Relaxed structures: MgAuF5

One point defect at a time was put into MgAuF5: Mg vacancy; Au-on-Mg antisite; Mg interstitial. The perfect cell has 28 atoms. Its lattice was held, and the atoms relaxed.

MgAuF5 (P-1), relaxed in r2SCAN:
{"group": "P-1", "cell": {"a": 3.808, "b": 4.983, "c": 5.401, "alpha": 91.31, "beta": 97.83, "gamma": 109.46}, "sites": [["Au", "1g", 0, 0.5, 0.5], ["F", "1d", 0.5, 0, 0], ["F", "2i", 0.1385, 0.3625, 0.816], ["F", "2i", 0.1852, 0.2354, 0.3368], ["Mg", "1a", 0, 0, 0]]}

MgAuF5 (P-1), relaxed in r2SCAN+D3(BJ):
{"group": "P-1", "cell": {"a": 3.799, "b": 4.935, "c": 5.376, "alpha": 91.18, "beta": 98.01, "gamma": 110.03}, "sites": [["Au", "1g", 0, 0.5, 0.5], ["F", "1d", 0.5, 0, 0], ["F", "2i", 0.144, 0.3686, 0.8199], ["F", "2i", 0.1867, 0.2323, 0.3405], ["Mg", "1a", 0, 0, 0]]}

A neutral Mg vacancy in MgAuF5 (P-1), 28-atom cell, spin-polarized, relaxed in r2SCAN:
27
Lattice="-2.3115 4.3369 5.3494 -7.6147 0.0884 0.0495 -2.9078 -5.0534 5.3575" pbc="T T T"
Mg -3.807 0.044 0.025
F -3.747 1.003 1.8
F -7.286 1.274 2.056
Au -7.159 -2.368 2.689
Au -4.963 2.213 2.699
Au -1.156 2.168 2.675
F -4.618 -1.399 3.587
F -8.434 -1.201 3.567
F -3.103 -3.534 4.329
F -6.873 -3.304 4.367
F -4.5 1.373 4.369
F -8.312 1.547 4.458
F -4.776 -4.975 5.373
Mg -4.512 -0.388 5.374
F -2.61 -0.358 5.353
F -6.417 -0.314 5.378
Mg -8.322 -0.24 5.382
F -8.058 4.347 5.383
F -4.522 -2.175 6.298
F -8.334 -2.001 6.387
F -5.961 2.676 6.39
F -9.731 2.906 6.428
F -4.4 0.573 7.189
F -8.216 0.77 7.17
Au -5.675 1.74 8.067
F -5.548 -1.902 8.701
F -9.087 -1.631 8.956

A neutral Mg vacancy in MgAuF5 (P-1), 28-atom cell, spin-polarized, relaxed in PBEsol (doubtful):
27
Lattice="-2.253 4.4161 5.3826 -7.6266 0.0035 0.0315 -2.9576 -5.1893 5.3729" pbc="T T T"
Mg -3.813 0.002 0.016
F -3.723 1.01 1.804
F -7.214 1.31 2.072
Au -7.195 -2.5 2.694
Au -4.94 2.21 2.707
Au -1.127 2.208 2.691
F -4.623 -1.491 3.606
F -8.448 -1.331 3.592
F -3.136 -3.663 4.293
F -6.915 -3.46 4.344
F -4.532 1.324 4.364
F -8.35 1.46 4.447
F -4.869 -5.14 5.383
F -6.419 -0.385 5.394
Mg -4.51 -0.441 5.388
F -2.605 -0.387 5.378
Mg -8.327 -0.329 5.399
F -7.969 4.371 5.404
F -4.488 -2.23 6.34
F -8.305 -2.094 6.423
F -5.922 2.69 6.443
F -9.701 2.893 6.494
F -4.39 0.561 7.195
F -8.214 0.722 7.181
Au -5.642 1.73 8.093
F -5.624 -2.08 8.715
F -9.114 -1.78 8.983

A neutral Mg vacancy in MgAuF5 (P-1), 28-atom cell, spin-polarized, relaxed in r2SCAN+D3(BJ):
27
Lattice="-2.3308 4.2869 5.3244 -7.5976 0.1154 0.0614 -2.891 -4.9784 5.3366" pbc="T T T"
Mg -3.799 0.058 0.031
F -3.738 0.987 1.816
F -7.293 1.253 2.06
Au -7.142 -2.304 2.679
Au -1.165 2.143 2.662
Au -4.964 2.201 2.693
F -8.43 -1.14 3.541
F -4.615 -1.361 3.567
F -3.074 -3.469 4.343
F -6.839 -3.211 4.367
F -4.486 1.398 4.374
F -8.285 1.582 4.464
F -2.611 -0.346 5.33
F -4.751 -4.91 5.353
Mg -4.509 -0.368 5.357
F -6.41 -0.288 5.361
Mg -8.31 -0.208 5.366
F -8.069 4.334 5.37
F -4.535 -2.158 6.258
F -8.333 -1.974 6.348
F -5.98 2.635 6.355
F -9.746 2.893 6.379
F -4.389 0.564 7.181
F -8.205 0.784 7.155
Au -5.678 1.728 8.044
F -5.527 -1.829 8.662
F -9.082 -1.563 8.907

A neutral Au-on-Mg antisite in MgAuF5 (P-1), 28-atom cell, spin-polarized, relaxed in r2SCAN:
28
Lattice="-2.3115 4.3369 5.3494 -7.6147 0.0884 0.0495 -2.9078 -5.0534 5.3575" pbc="T T T"
Mg -3.807 0.044 0.025
Au 0 0 0
F -1.951 -0.141 0.401
F -3.808 0.937 1.817
F -7.356 1.033 2.247
Au -4.963 2.213 2.699
Au -1.156 2.168 2.675
Au -7.108 -2.567 2.846
F -4.633 -1.201 3.487
F -8.348 -1.335 3.687
F -2.803 -3.089 4.237
F -4.421 1.475 4.398
F -6.405 -3.256 4.525
F -8.472 1.6 4.516
Mg -4.509 -0.355 5.348
F -2.61 -0.358 5.353
Mg -8.325 -0.274 5.409
F -6.417 -0.314 5.378
F -4.362 -2.229 6.24
F -6.429 2.628 6.232
F -8.413 -2.103 6.358
F -10.031 2.461 6.519
F -4.486 0.707 7.07
F -8.201 0.573 7.269
Au -5.726 1.939 7.91
F -5.478 -1.661 8.51
F -9.026 -1.566 8.94
F -10.883 -0.487 10.355

A neutral Au-on-Mg antisite in MgAuF5 (P-1), 28-atom cell, spin-polarized, relaxed in PBEsol:
28
Lattice="-2.253 4.4161 5.3826 -7.6266 0.0035 0.0315 -2.9576 -5.1893 5.3729" pbc="T T T"
Mg -3.813 0.002 0.016
Au 0 0 0
F -1.938 -0.167 0.404
F -3.809 0.921 1.817
F -7.358 1.03 2.096
Au -3.459 -2.459 2.567
Au -4.94 2.21 2.707
Au -1.127 2.208 2.691
F -4.654 -1.248 3.5
F -8.342 -1.481 3.691
F -2.885 -3.173 4.242
F -4.438 1.446 4.402
F -6.455 -3.438 4.523
F -8.411 1.471 4.471
Mg -8.327 -0.388 5.416
F -6.419 -0.385 5.394
Mg -4.51 -0.382 5.371
F -2.605 -0.387 5.378
F -4.426 -2.241 6.316
F -6.383 2.668 6.264
F -8.399 -2.216 6.385
F -9.952 2.403 6.545
F -4.495 0.711 7.096
F -8.183 0.478 7.287
Au -9.378 1.689 8.22
F -5.479 -1.8 8.691
F -9.028 -1.691 8.97
F -10.9 -0.603 10.383

A neutral Au-on-Mg antisite in MgAuF5 (P-1), 28-atom cell, spin-polarized, relaxed in r2SCAN+D3(BJ):
28
Lattice="-2.3308 4.2869 5.3244 -7.5976 0.1154 0.0614 -2.891 -4.9784 5.3366" pbc="T T T"
Au 0 0 0
Mg -3.799 0.058 0.031
F -1.949 -0.131 0.412
F -3.796 0.93 1.824
F -7.341 1.025 2.306
Au -1.165 2.143 2.662
Au -4.964 2.201 2.693
Au -7.092 -2.496 2.842
F -4.631 -1.175 3.468
F -8.35 -1.277 3.67
F -2.78 -3.042 4.238
F -4.407 1.489 4.397
F -6.384 -3.165 4.524
F -8.476 1.642 4.53
Mg -4.506 -0.344 5.328
F -2.611 -0.346 5.33
F -6.41 -0.288 5.361
Mg -8.314 -0.233 5.395
F -4.344 -2.218 6.193
F -6.436 2.589 6.199
F -8.412 -2.065 6.325
F -10.039 2.466 6.484
F -4.469 0.701 7.052
F -8.189 0.598 7.254
Au -5.727 1.92 7.88
F -5.478 -1.601 8.416
F -9.023 -1.506 8.898
F -10.871 -0.445 10.311

A neutral Mg interstitial in MgAuF5 (P-1), 28-atom cell, relaxed in r2SCAN:
29
Lattice="-2.3115 4.3369 5.3494 -7.6147 0.0884 0.0495 -2.9078 -5.0534 5.3575" pbc="T T T"
Mg -3.698 0.095 0.108
F -1.811 0.123 0.508
F -7.322 1.103 1.704
F -3.588 0.889 1.96
Mg -1.525 1.38 2.099
Au -3.498 -2.451 2.675
Au -4.747 2.185 2.839
F -4.686 -1.196 3.543
F -8.502 -1.639 3.706
F -9.031 0.906 3.928
F -6.415 -3.313 4.359
F -3.056 -3.254 4.372
F -4.333 1.355 4.53
F -6.574 -0.178 5.126
Mg -8.465 -0.316 5.282
Mg -4.72 -0.477 5.397
Mg -9.804 4.404 5.412
F -10.358 -0.534 5.839
F -6.273 2.676 6.323
F -4.879 -2.132 6.405
F -10.025 2.587 6.427
F -8.081 -2.03 6.503
F -8.162 0.747 7.04
F -4.642 0.66 7.107
Au -10.852 -1.021 8.094
Au -9.45 1.763 8.065
F -5.287 -1.618 9.03
F -8.773 -1.562 9.07
F -10.79 -0.594 10.533

A neutral Mg interstitial in MgAuF5 (P-1), 28-atom cell, relaxed in PBEsol:
29
Lattice="-2.253 4.4161 5.3826 -7.6266 0.0035 0.0315 -2.9576 -5.1893 5.3729" pbc="T T T"
Mg -7.474 -0.001 0.057
F -1.787 0.154 0.499
F -7.31 1.07 1.68
F -3.564 0.921 1.949
Mg -1.491 1.457 2.13
Au -3.557 -2.524 2.663
Au -4.737 2.174 2.866
F -4.69 -1.231 3.548
F -8.522 -1.88 3.788
F -9.084 0.69 3.872
F -6.372 -3.517 4.286
F -3.163 -3.399 4.337
F -4.347 1.302 4.543
F -6.598 -0.268 5.124
Mg -8.481 -0.443 5.281
Mg -4.744 -0.548 5.418
Mg -6.632 -5.108 5.468
F -10.373 -0.65 5.902
F -4.893 -2.195 6.438
F -6.222 2.746 6.363
F -10.064 2.58 6.51
F -8.079 -2.121 6.568
F -8.156 0.745 6.974
F -4.703 0.606 7.13
Au -10.856 -1.048 8.093
Au -9.433 1.678 8.085
F -5.103 -1.797 9.13
F -8.84 -1.745 9.13
F -10.761 -0.625 10.543

A neutral Mg interstitial in MgAuF5 (P-1), 28-atom cell, relaxed in r2SCAN+D3(BJ):
29
Lattice="-2.3308 4.2869 5.3244 -7.5976 0.1154 0.0614 -2.891 -4.9784 5.3366" pbc="T T T"
Mg -3.696 0.096 0.11
F -1.813 0.099 0.511
F -7.307 1.087 1.732
F -3.582 0.858 1.97
Mg -1.528 1.339 2.1
Au -3.482 -2.407 2.673
Au -4.748 2.169 2.819
F -4.696 -1.167 3.526
F -8.483 -1.523 3.644
F -8.997 0.999 3.966
F -6.42 -3.213 4.382
F -3.013 -3.166 4.383
F -4.324 1.377 4.524
F -6.558 -0.142 5.119
Mg -8.447 -0.275 5.278
Mg -4.708 -0.449 5.378
Mg -9.813 4.376 5.395
F -10.339 -0.49 5.811
F -6.305 2.627 6.285
F -4.869 -2.105 6.379
F -8.078 -2.011 6.445
F -9.99 2.554 6.367
F -8.149 0.721 7.064
F -4.616 0.68 7.087
Au -9.444 1.778 8.035
Au -10.846 -0.991 8.08
F -8.761 -1.493 9.009
F -5.343 -1.53 8.96
F -10.789 -0.568 10.5
